Crystal record: Ag2LiSb (P63/mmc)

Ag2LiSb was built from Na2LiSb (P63/mmc; itself a constructed crystal) by replacing Na by Ag.

How was it computed?
We optimised the atoms and lattice with plane-wave r2SCAN in our DFT code, keeping the symmetry. For comparison we relaxed it with PBEsol (our DFT code), the machine-learned potential PET-OMat-S and r2SCAN+D3(BJ) (VASP).

Computing times, on virtual CPUs of a shared AMD EPYC server
Method | k-points | One run
r2SCAN (our DFT code) | 8×8×4 | 44 s on 1 CPU
PBEsol (our DFT code) | 8×8×4 | 22 s on 1 CPU
r2SCAN+D3(BJ) (VASP) | 8×8×4 | not given
mBEEF (VASP) | 8×8×4 | not given
HSE06 (VASP) | 8×8×4 | not given
PET-OMat-S | n/a | under 1 s on 1 CPU
One run is the wall time to compute the 8-atom cell from scratch, at fixed geometry with those k-points, plus any analysis of its bands, orbitals and charges, which differs between methods. HSE06 (VASP) takes its exact exchange from every second k-point along each axis.

A machine-learned potential finds that this structure, once disturbed, distorts and gains at least 25 meV per atom. The density of states is a broadened average over interpolated bands, and can be 20% or more from the value at the Fermi level itself.

What does the calculation predict?
Method | Formation energy (eV/atom) | Volume per atom (Å³) | Bulk modulus (GPa) | Density of states within 0.4 eV of E_F (states/eV per atom)
r2SCAN | −0.187 | 20.31 | n/a | 0.07
PBEsol | −0.154 | 19.47 | n/a | 0.14
PET-OMat-S | −0.180 | 20.70 | 50 | n/a
r2SCAN+D3(BJ) | n/a | 19.70 | n/a | 0.07

It has no band gap in r2SCAN.

What is known of its stability?
At 0 K, r2SCAN finds it unstable, with imaginary vibration at the zone centre (down to 27i cm⁻¹).

Where are the atoms?
The crystal is hexagonal (P63/mmc). Its primitive cell in POSCAR format:
Ag2LiSb
1.0
4.7322 0 0
-2.3661 4.0982 0
0 0 8.377
Li Ag Sb
2 4 2
Direct
0 0 0.25
0 0 0.75
0.3333 0.6667 0.5839
0.6667 0.3333 0.4161
0.6667 0.3333 0.0839
0.3333 0.6667 0.9161
0.3333 0.6667 0.25
0.6667 0.3333 0.75